Relaxed structures: Im-3m Fe(110) on Cmcm TiSi2(010)

9 cells of Fe(110) on 4 of TiSi2(010), with [1-12] along [100]; the film is strained by +0.7% and −3.9% in the plane and +1.8% along its normal. The learned potential PET-MAD placed the film on the substrate, for up to three pairs of terminations. DFT then relaxed up to 6 Å on each side of the interface, with the rest of the substrate held and the rest of the film rigid, and the same atoms of each slab alone.

The interface (Fe54Si32Ti16), relaxed in r2SCAN+rVV10:
102
Lattice="7.0448 0 0 0 7.1268 0 0 0 38.4" pbc="T T F"
Ti 3.519 0.891 7.392
Ti 7.042 0.891 7.392
Ti 3.519 4.454 7.392
Ti 7.042 4.454 7.392
Si 1.758 2.673 7.575
Si 5.28 2.673 7.575
Si 1.758 6.236 7.575
Si 5.28 6.236 7.575
Si 1.76 0.889 9.303
Si 5.283 0.889 9.303
Si 1.76 4.453 9.303
Si 5.283 4.453 9.303
Ti 0.001 2.67 9.971
Ti 3.523 2.67 9.971
Ti 0.001 6.234 9.971
Ti 3.523 6.234 9.971
Si 0 0.891 11.925
Si 3.522 0.891 11.925
Si 1.761 2.673 11.932
Si 5.284 2.673 11.932
Si 0 4.454 11.925
Si 3.522 4.454 11.925
Si 1.761 6.236 11.932
Si 5.284 6.236 11.932
Ti 1.761 0.891 13.912
Ti 5.284 0.891 13.912
Ti 1.761 4.454 13.912
Ti 5.284 4.454 13.912
Si 3.524 2.675 14.503
Si 7.043 2.669 14.462
Si 0.001 6.24 14.462
Si 3.52 6.234 14.503
Si 7.044 0.891 16.045
Si 7.044 4.455 16.04
Si 3.521 0.891 16.09
Si 3.521 4.455 16.088
Ti 1.764 2.665 16.665
Ti 5.263 2.667 16.709
Ti 1.778 6.243 16.71
Ti 5.278 6.245 16.663
Si 0.019 2.874 18.568
Si 7.02 6.037 18.568
Si 5.185 4.416 18.671
Si 1.854 4.495 18.67
Si 1.472 0.843 18.791
Si 5.567 0.94 18.791
Si 3.355 2.489 18.841
Si 3.683 6.421 18.838
Fe 7.038 4.456 20.478
Fe 0.031 2.042 20.728
Fe 4.745 2.886 20.724
Fe 2.287 6.027 20.722
Fe 7 6.87 20.727
Fe 4.63 0.49 20.801
Fe 2.4 1.296 20.803
Fe 2.398 3.656 20.793
Fe 4.633 5.256 20.793
Fe 5.881 3.67 22.724
Fe 1.148 5.242 22.723
Fe 1.16 0.493 22.776
Fe 5.868 1.292 22.776
Fe 3.531 2.086 22.797
Fe 1.167 2.869 22.774
Fe 3.514 4.456 22.799
Fe 5.862 6.043 22.774
Fe 3.497 6.826 22.796
Fe 4.687 0.499 24.809
Fe 2.34 1.286 24.809
Fe 7.037 2.083 24.797
Fe 4.696 2.878 24.807
Fe 2.334 3.662 24.805
Fe 7.036 4.456 24.792
Fe 4.693 5.25 24.805
Fe 2.331 6.034 24.806
Fe 7.035 6.829 24.797
Fe 1.165 0.497 26.832
Fe 5.862 1.288 26.832
Fe 3.513 2.08 26.832
Fe 1.165 2.872 26.832
Fe 5.862 3.664 26.832
Fe 3.513 4.456 26.832
Fe 1.165 5.248 26.832
Fe 5.862 6.04 26.832
Fe 3.513 6.832 26.832
Fe 4.688 0.497 28.886
Fe 2.339 1.288 28.886
Fe 7.036 2.08 28.886
Fe 4.688 2.872 28.886
Fe 2.339 3.664 28.886
Fe 7.036 4.456 28.886
Fe 4.688 5.248 28.886
Fe 2.339 6.04 28.886
Fe 7.036 6.832 28.886
Fe 1.165 0.497 30.94
Fe 5.862 1.288 30.94
Fe 3.513 2.08 30.94
Fe 1.165 2.872 30.94
Fe 5.862 3.664 30.94
Fe 3.513 4.456 30.94
Fe 1.165 5.248 30.94
Fe 5.862 6.04 30.94
Fe 3.513 6.832 30.94

The strained slab of Im-3m Fe(110) alone (Fe54), relaxed in r2SCAN+rVV10:
54
Lattice="7.0448 0 0 0 7.1268 0 0 0 24" pbc="T T F"
Fe 4.686 0.494 6.921
Fe 2.338 1.286 6.921
Fe 7.034 2.078 6.921
Fe 4.686 2.87 6.921
Fe 2.338 3.662 6.921
Fe 7.034 4.454 6.921
Fe 4.686 5.245 6.921
Fe 2.338 6.037 6.921
Fe 7.034 6.829 6.921
Fe 1.163 0.494 8.943
Fe 5.86 1.286 8.943
Fe 3.512 2.078 8.943
Fe 1.163 2.87 8.943
Fe 5.86 3.662 8.943
Fe 3.512 4.454 8.943
Fe 1.163 5.245 8.943
Fe 5.86 6.037 8.943
Fe 3.512 6.829 8.943
Fe 4.686 0.494 10.986
Fe 2.338 1.286 10.986
Fe 7.034 2.078 10.986
Fe 4.686 2.87 10.986
Fe 2.338 3.662 10.986
Fe 7.034 4.454 10.986
Fe 4.686 5.245 10.986
Fe 2.338 6.037 10.986
Fe 7.034 6.829 10.986
Fe 1.163 0.494 13.027
Fe 5.86 1.286 13.027
Fe 3.512 2.078 13.027
Fe 1.163 2.87 13.027
Fe 5.86 3.662 13.027
Fe 3.512 4.454 13.027
Fe 1.163 5.245 13.027
Fe 5.86 6.037 13.027
Fe 3.512 6.829 13.027
Fe 4.686 0.494 15.081
Fe 2.338 1.286 15.081
Fe 7.034 2.078 15.081
Fe 4.686 2.87 15.081
Fe 2.338 3.662 15.081
Fe 7.034 4.454 15.081
Fe 4.686 5.245 15.081
Fe 2.338 6.037 15.081
Fe 7.034 6.829 15.081
Fe 1.163 0.494 17.135
Fe 5.86 1.286 17.135
Fe 3.512 2.078 17.135
Fe 1.163 2.87 17.135
Fe 5.86 3.662 17.135
Fe 3.512 4.454 17.135
Fe 1.163 5.245 17.135
Fe 5.86 6.037 17.135
Fe 3.512 6.829 17.135

The interface (Fe54Si32Ti16), relaxed in r2SCAN+rVV10:
102
Lattice="7.0448 0 0 0 7.1268 0 0 0 38.4" pbc="T T F"
Si 1.762 0.889 7.221
Si 5.284 0.889 7.221
Si 1.762 4.452 7.221
Si 5.284 4.452 7.221
Ti 0 2.671 7.811
Ti 3.522 2.671 7.811
Ti 0 6.235 7.811
Ti 3.522 6.235 7.811
Si 0.002 0.893 9.764
Si 3.524 0.893 9.764
Si 1.763 2.675 9.786
Si 5.285 2.675 9.786
Si 0.002 4.457 9.764
Si 3.524 4.457 9.764
Si 1.763 6.238 9.786
Si 5.285 6.238 9.786
Ti 1.761 0.891 11.781
Ti 5.284 0.891 11.781
Ti 1.761 4.454 11.781
Ti 5.284 4.454 11.781
Si 0 2.673 12.353
Si 3.522 2.673 12.353
Si 0 6.236 12.353
Si 3.522 6.236 12.353
Si 0 0.891 13.929
Si 3.522 0.891 13.929
Si 0 4.454 13.929
Si 3.522 4.454 13.929
Ti 1.753 2.67 14.494
Ti 5.291 2.676 14.494
Ti 1.756 6.239 14.491
Ti 5.288 6.233 14.491
Si 1.754 0.887 16.501
Si 5.297 0.889 16.484
Si 3.521 2.673 16.464
Si 7.043 2.673 16.549
Si 1.744 4.458 16.485
Si 5.288 4.459 16.501
Si 3.521 6.237 16.508
Si 7.043 6.237 16.514
Ti 3.576 0.959 18.422
Ti 3.465 4.388 18.421
Ti 6.989 0.812 18.501
Ti 0.05 4.535 18.5
Si 1.76 2.601 19
Si 5.28 2.747 18.999
Si 5.115 6.126 19.158
Si 1.925 6.348 19.16
Fe 3.516 2.676 20.834
Fe 1.275 1.063 20.884
Fe 5.755 4.29 20.883
Fe 3.584 0.28 20.994
Fe 5.945 1.892 21.004
Fe 1.086 3.46 21.002
Fe 3.444 5.072 20.992
Fe 1.073 5.785 21.129
Fe 5.954 6.695 21.129
Fe 4.682 1.1 23.044
Fe 2.344 1.885 22.979
Fe 4.683 3.47 22.978
Fe 2.344 4.254 23.044
Fe 0.013 0.317 23.069
Fe 7.036 2.677 23.057
Fe 7.014 5.037 23.068
Fe 4.679 5.837 23.051
Fe 2.347 6.643 23.051
Fe 3.513 2.677 25.047
Fe 3.515 0.303 25.072
Fe 1.18 1.102 25.073
Fe 5.861 1.881 25.065
Fe 1.165 3.474 25.065
Fe 5.845 4.253 25.072
Fe 3.511 5.052 25.072
Fe 1.166 5.848 25.075
Fe 5.86 6.633 25.075
Fe 7.035 0.302 27.1
Fe 4.687 1.094 27.1
Fe 2.339 1.885 27.1
Fe 7.035 2.677 27.1
Fe 4.687 3.469 27.1
Fe 2.339 4.261 27.1
Fe 7.035 5.053 27.1
Fe 4.687 5.845 27.1
Fe 2.339 6.637 27.1
Fe 3.513 0.302 29.154
Fe 1.165 1.094 29.154
Fe 5.861 1.885 29.154
Fe 3.513 2.677 29.154
Fe 1.165 3.469 29.154
Fe 5.861 4.261 29.154
Fe 3.513 5.053 29.154
Fe 1.165 5.845 29.154
Fe 5.861 6.637 29.154
Fe 7.035 0.302 31.208
Fe 4.687 1.094 31.208
Fe 2.339 1.885 31.208
Fe 7.035 2.677 31.208
Fe 4.687 3.469 31.208
Fe 2.339 4.261 31.208
Fe 7.035 5.053 31.208
Fe 4.687 5.845 31.208
Fe 2.339 6.637 31.208

The interface (Fe54Si32Ti16), relaxed in r2SCAN+rVV10:
102
Lattice="7.0448 0 0 0 7.1268 0 0 0 38.4" pbc="T T F"
Si 3.518 0.892 7.323
Si 7.04 0.892 7.323
Si 1.759 2.679 7.339
Si 5.282 2.679 7.339
Si 3.518 4.456 7.323
Si 7.04 4.456 7.323
Si 1.759 6.242 7.339
Si 5.282 6.242 7.339
Ti 1.759 0.892 9.353
Ti 5.281 0.892 9.353
Ti 1.759 4.455 9.353
Ti 5.281 4.455 9.353
Si 3.52 2.674 9.84
Si 7.042 2.674 9.84
Si 3.52 6.238 9.84
Si 7.042 6.238 9.84
Si 0 0.89 11.458
Si 3.522 0.89 11.458
Si 0 4.454 11.458
Si 3.522 4.454 11.458
Ti 1.761 2.673 12.077
Ti 5.284 2.673 12.077
Ti 1.761 6.236 12.077
Ti 5.284 6.236 12.077
Si 1.762 0.889 14.04
Si 5.285 0.889 14.057
Si 3.53 2.672 14.077
Si 7.039 2.674 14.075
Si 1.762 4.453 14.06
Si 5.285 4.453 14.067
Si 3.529 6.229 14.075
Si 7.038 6.231 14.077
Ti 0.017 0.894 16.023
Ti 3.507 0.882 16.023
Ti 7.009 4.449 16.072
Ti 3.56 4.453 16.072
Si 1.768 2.714 16.597
Si 1.756 6.188 16.597
Si 5.277 2.579 16.856
Si 5.292 6.322 16.856
Si 1.761 0.888 18.108
Si 1.763 4.452 18.344
Si 5.283 4.452 18.414
Ti 0.065 2.645 18.697
Ti 3.437 2.637 18.716
Ti 0.086 6.264 18.716
Ti 3.459 6.261 18.698
Si 5.285 0.889 18.939
Fe 1.76 0.896 20.642
Fe 1.798 3.281 20.774
Fe 6.449 4.073 20.76
Fe 4.118 4.844 20.761
Fe 1.724 5.637 20.776
Fe 4.081 0.132 20.9
Fe 6.484 1.659 20.901
Fe 4.213 2.479 20.941
Fe 6.354 6.439 20.939
Fe 0.596 2.489 22.846
Fe 2.933 4.059 22.842
Fe 0.586 4.862 22.842
Fe 2.924 6.432 22.847
Fe 0.614 0.113 22.859
Fe 5.282 0.897 22.923
Fe 2.905 1.681 22.859
Fe 5.3 3.282 22.89
Fe 5.265 5.639 22.89
Fe 4.091 0.102 24.903
Fe 1.759 0.898 24.896
Fe 6.472 1.694 24.902
Fe 4.108 2.478 24.898
Fe 1.758 3.275 24.885
Fe 6.461 4.072 24.899
Fe 4.102 4.851 24.898
Fe 1.76 5.648 24.885
Fe 6.455 6.445 24.898
Fe 0.585 0.106 26.926
Fe 5.282 0.898 26.926
Fe 2.933 1.69 26.926
Fe 0.585 2.482 26.926
Fe 5.282 3.274 26.926
Fe 2.933 4.065 26.926
Fe 0.585 4.857 26.926
Fe 5.282 5.649 26.926
Fe 2.933 6.441 26.926
Fe 4.107 0.106 28.98
Fe 1.759 0.898 28.98
Fe 6.456 1.69 28.98
Fe 4.107 2.482 28.98
Fe 1.759 3.274 28.98
Fe 6.456 4.065 28.98
Fe 4.107 4.857 28.98
Fe 1.759 5.649 28.98
Fe 6.456 6.441 28.98
Fe 0.585 0.106 31.034
Fe 5.282 0.898 31.034
Fe 2.933 1.69 31.034
Fe 0.585 2.482 31.034
Fe 5.282 3.274 31.034
Fe 2.933 4.065 31.034
Fe 0.585 4.857 31.034
Fe 5.282 5.649 31.034
Fe 2.933 6.441 31.034
